Relaxed structures: Fm-3m Ag(111) on P21 Te2O5(001)

13 cells of Ag(111) on 4 of Te2O5(001), with [13-4] along [100]; the film is strained by +3.9% and +3.2% in the plane and −2.6% along its normal. The learned potential PET-MAD placed the film on the substrate, for up to three pairs of terminations. DFT then relaxed up to 6 Å on each side of the interface, with the rest of the substrate held and the rest of the film rigid, and the same atoms of each slab alone.

The interface (Ag65O120Te48), relaxed in r2SCAN+rVV10:
233
Lattice="0 10.7413 0 -9.3615 -5.3706 0 0 0 48" pbc="T T F"
O -7.599 0.84 6.942
O -2.918 0.84 6.942
O -7.599 6.211 6.942
O -2.918 6.211 6.942
Te -9.09 -4.074 7.827
Te -9.09 1.297 7.827
Te -4.409 1.297 7.827
Te -4.409 6.667 7.827
O -8.411 -2.689 9.055
O -8.411 2.681 9.055
O -3.73 2.681 9.055
O -3.73 8.052 9.055
O -8.939 -0.074 9.209
O -4.258 -0.074 9.209
O -8.939 5.297 9.209
O -4.258 5.297 9.209
O -6.363 1.237 10.026
O -1.682 1.237 10.026
O -6.363 6.608 10.026
O -1.682 6.608 10.026
O -6.292 -1.463 10.063
O -6.292 3.908 10.063
O -1.611 3.908 10.063
O -1.611 9.278 10.063
Te -7.532 -2.748 10.739
Te -7.532 2.623 10.739
Te -2.852 2.623 10.739
Te -2.852 7.994 10.739
Te -5.209 -0.087 10.887
Te -0.529 -0.087 10.887
Te -5.209 5.283 10.887
Te -0.529 5.283 10.887
O -8.686 -4.075 11.583
O -8.628 -1.387 11.558
O -3.947 -1.387 11.558
O -8.686 1.296 11.583
O -4.005 1.296 11.583
O -8.628 3.983 11.558
O -3.947 3.983 11.558
O -4.005 6.667 11.583
O -6.567 -2.83 12.399
O -6.567 2.541 12.399
O -1.886 2.541 12.399
O -1.886 7.911 12.399
O -6.036 -0.131 12.58
O -1.356 -0.131 12.58
O -6.036 5.239 12.58
O -1.356 5.239 12.58
Te -7.012 1.25 13.76
Te -2.331 1.25 13.76
Te -7.012 6.62 13.76
Te -2.331 6.62 13.76
O -5.369 1.565 14.596
O -0.688 1.565 14.596
O -5.369 6.936 14.596
O -0.688 6.936 14.596
O -7.709 -2.4 14.693
O -7.709 2.97 14.693
O -3.029 2.97 14.693
O -3.029 8.341 14.693
Te -9.352 -2.085 15.529
Te -4.672 -2.085 15.529
Te -9.352 3.286 15.529
Te -4.672 3.286 15.529
O -8.377 -0.704 16.709
O -3.696 -0.704 16.709
O -8.377 4.667 16.709
O -3.696 4.667 16.709
O -8.923 -3.358 16.892
O -8.923 2.013 16.892
O -4.242 2.013 16.892
O -4.242 7.383 16.892
O -6.297 -2.075 17.693
O -6.311 0.617 17.731
O -1.63 0.617 17.731
O -6.297 3.296 17.693
O -1.616 3.296 17.693
O -6.311 5.987 17.731
O -1.63 5.987 17.731
O -1.616 8.667 17.693
Te -7.526 -0.71 18.362
Te -2.845 -0.71 18.362
Te -7.526 4.66 18.362
Te -2.845 4.66 18.362
Te -5.186 1.944 18.555
Te -0.505 1.944 18.555
Te -5.186 7.314 18.555
Te -0.505 7.314 18.555
O -8.651 -4.754 19.185
O -8.637 -2.063 19.224
O -3.957 -2.063 19.224
O -8.651 0.617 19.185
O -3.97 0.617 19.185
O -8.637 3.308 19.224
O -3.957 3.308 19.224
O -3.97 5.987 19.185
O -6.583 -0.779 20.024
O -1.902 -0.779 20.024
O -6.583 4.591 20.024
O -1.902 4.591 20.024
O -6.036 -3.433 20.207
O -6.036 1.937 20.207
O -1.356 1.937 20.207
O -1.356 7.308 20.207
Te -7.012 -2.052 21.387
Te -7.012 3.318 21.387
Te -2.331 3.318 21.387
Te -2.331 8.689 21.387
O -5.369 -1.737 22.223
O -5.369 3.634 22.223
O -0.688 3.634 22.223
O -0.688 9.004 22.223
O -7.709 -0.332 22.32
O -3.029 -0.332 22.32
O -7.709 5.039 22.32
O -3.029 5.039 22.32
Te -9.352 -0.016 23.157
Te -4.672 -0.016 23.157
Te -9.352 5.354 23.157
Te -4.672 5.354 23.157
O -3.766 6.708 24.342
O -8.306 -4.013 24.351
O -8.33 1.323 24.374
O -3.807 1.4 24.355
O -8.89 -1.321 24.491
O -4.225 -1.305 24.501
O -4.209 4.065 24.522
O -8.98 4.084 24.558
O -1.719 -0.022 25.118
O -1.589 7.878 25.155
O -1.596 2.624 25.322
O -1.65 5.257 25.323
O -6.214 -2.773 25.419
O -6.351 -0.105 25.411
O -6.258 5.299 25.407
O -6.203 2.578 25.475
Te -2.832 1.274 25.948
Te -2.817 6.695 25.94
Te -7.496 -4.053 26.027
Te -7.531 1.317 26.066
Te -0.483 3.94 26.132
Te -5.12 -1.388 26.179
Te -5.103 3.964 26.211
Te -0.649 9.313 26.201
O -8.601 -2.676 26.839
O -8.581 2.663 26.83
O -8.589 5.361 26.826
O -3.836 8.092 26.805
O -8.71 -0.047 26.879
O -4.014 0.018 26.869
O -3.838 2.677 26.876
O -3.915 5.377 26.895
O -1.721 1.024 27.509
O -1.811 6.749 27.625
O -6.654 1.165 27.833
O -6.667 6.598 27.818
O -5.977 -1.555 27.872
O -1.373 3.92 27.858
O -5.918 3.948 27.959
Te -7.284 5.066 28.802
Te -2.058 5.385 28.947
Te -7.001 -0.349 28.956
Te -2.155 1.182 29.403
O -0.536 5.793 29.885
O -2.439 -0.556 29.981
O -0.368 1.268 29.966
O -5.618 0.008 30.116
O -6.298 5.566 30.31
Ag -0.373 10.153 31.834
Ag -7.577 -3.779 31.907
Ag -5.428 -1.816 31.901
Ag -9.031 1.933 31.889
Ag -4.561 6.078 31.878
Ag -2.545 8.121 31.901
Ag -8.299 -0.954 32.004
Ag -3.337 0.238 32.033
Ag -6.179 1.199 31.984
Ag -1.051 2.415 31.999
Ag -3.93 3.166 31.989
Ag -6.876 3.929 31.963
Ag -1.811 5.213 32.025
Ag -8.737 -2.645 34.211
Ag -3.749 -1.417 34.208
Ag -6.583 -0.563 34.198
Ag -1.558 0.658 34.183
Ag -4.452 1.501 34.214
Ag -7.351 2.338 34.195
Ag -2.268 3.555 34.228
Ag -5.185 4.42 34.189
Ag -8.08 5.239 34.158
Ag -0.108 5.663 34.221
Ag -3.017 6.478 34.194
Ag -5.886 7.271 34.158
Ag -0.854 8.548 34.151
Ag -9.258 -4.269 36.467
Ag -7.098 -2.204 36.467
Ag -2.057 -0.965 36.467
Ag -4.938 -0.138 36.467
Ag -7.818 0.688 36.467
Ag -2.777 1.927 36.467
Ag -5.658 2.754 36.467
Ag -8.538 3.58 36.467
Ag -0.617 3.993 36.467
Ag -3.497 4.819 36.467
Ag -6.378 5.646 36.467
Ag -1.337 6.885 36.467
Ag -4.217 7.711 36.467
Ag -7.581 -3.855 38.752
Ag -5.42 -1.789 38.752
Ag -8.301 -0.963 38.752
Ag -3.26 0.276 38.752
Ag -6.14 1.103 38.752
Ag -9.021 1.929 38.752
Ag -1.099 2.342 38.752
Ag -3.98 3.168 38.752
Ag -6.861 3.995 38.752
Ag -1.82 5.234 38.752
Ag -4.7 6.06 38.752
Ag -2.54 8.126 38.752
Ag -0.379 10.191 38.752
Ag -8.783 -2.62 41.037
Ag -3.742 -1.381 41.037
Ag -6.622 -0.554 41.037
Ag -1.581 0.685 41.037
Ag -4.462 1.511 41.037
Ag -7.342 2.337 41.037
Ag -2.301 3.577 41.037
Ag -5.182 4.403 41.037
Ag -8.062 5.229 41.037
Ag -0.141 5.642 41.037
Ag -3.022 6.469 41.037
Ag -5.902 7.295 41.037
Ag -0.861 8.534 41.037

The strained slab of Fm-3m Ag(111) alone (Ag65), relaxed in r2SCAN+rVV10:
65
Lattice="0 10.7413 0 -9.3615 -5.3706 0 0 0 22.4" pbc="T T F"
Ag -7.575 -3.932 6.678
Ag -5.415 -1.867 6.678
Ag -8.295 -1.04 6.678
Ag -3.254 0.199 6.678
Ag -6.135 1.025 6.678
Ag -9.016 1.851 6.678
Ag -1.094 2.265 6.678
Ag -3.974 3.09 6.678
Ag -6.855 3.917 6.678
Ag -1.815 5.156 6.678
Ag -4.695 5.983 6.678
Ag -2.534 8.049 6.678
Ag -0.374 10.114 6.678
Ag -8.774 -2.701 8.93
Ag -3.734 -1.462 8.93
Ag -6.614 -0.635 8.93
Ag -1.573 0.605 8.93
Ag -4.453 1.43 8.93
Ag -7.334 2.256 8.93
Ag -2.293 3.496 8.93
Ag -5.173 4.322 8.93
Ag -8.054 5.149 8.93
Ag -0.134 5.562 8.93
Ag -3.014 6.388 8.93
Ag -5.894 7.214 8.93
Ag -0.853 8.454 8.93
Ag -9.267 -4.348 11.197
Ag -7.107 -2.283 11.197
Ag -2.066 -1.043 11.197
Ag -4.947 -0.217 11.197
Ag -7.827 0.609 11.197
Ag -2.786 1.849 11.197
Ag -5.667 2.675 11.197
Ag -8.547 3.501 11.197
Ag -0.626 3.914 11.197
Ag -3.506 4.74 11.197
Ag -6.387 5.567 11.197
Ag -1.346 6.806 11.197
Ag -4.226 7.632 11.197
Ag -7.59 -3.933 13.482
Ag -5.429 -1.868 13.482
Ag -8.31 -1.042 13.482
Ag -3.269 0.198 13.482
Ag -6.149 1.024 13.482
Ag -9.03 1.85 13.482
Ag -1.109 2.263 13.482
Ag -3.989 3.09 13.482
Ag -6.87 3.916 13.482
Ag -1.829 5.155 13.482
Ag -4.709 5.982 13.482
Ag -2.549 8.047 13.482
Ag -0.388 10.113 13.482
Ag -8.792 -2.699 15.767
Ag -3.751 -1.459 15.767
Ag -6.631 -0.633 15.767
Ag -1.59 0.606 15.767
Ag -4.471 1.432 15.767
Ag -7.351 2.259 15.767
Ag -2.311 3.498 15.767
Ag -5.191 4.324 15.767
Ag -8.072 5.15 15.767
Ag -0.15 5.564 15.767
Ag -3.031 6.39 15.767
Ag -5.911 7.216 15.767
Ag -0.87 8.456 15.767
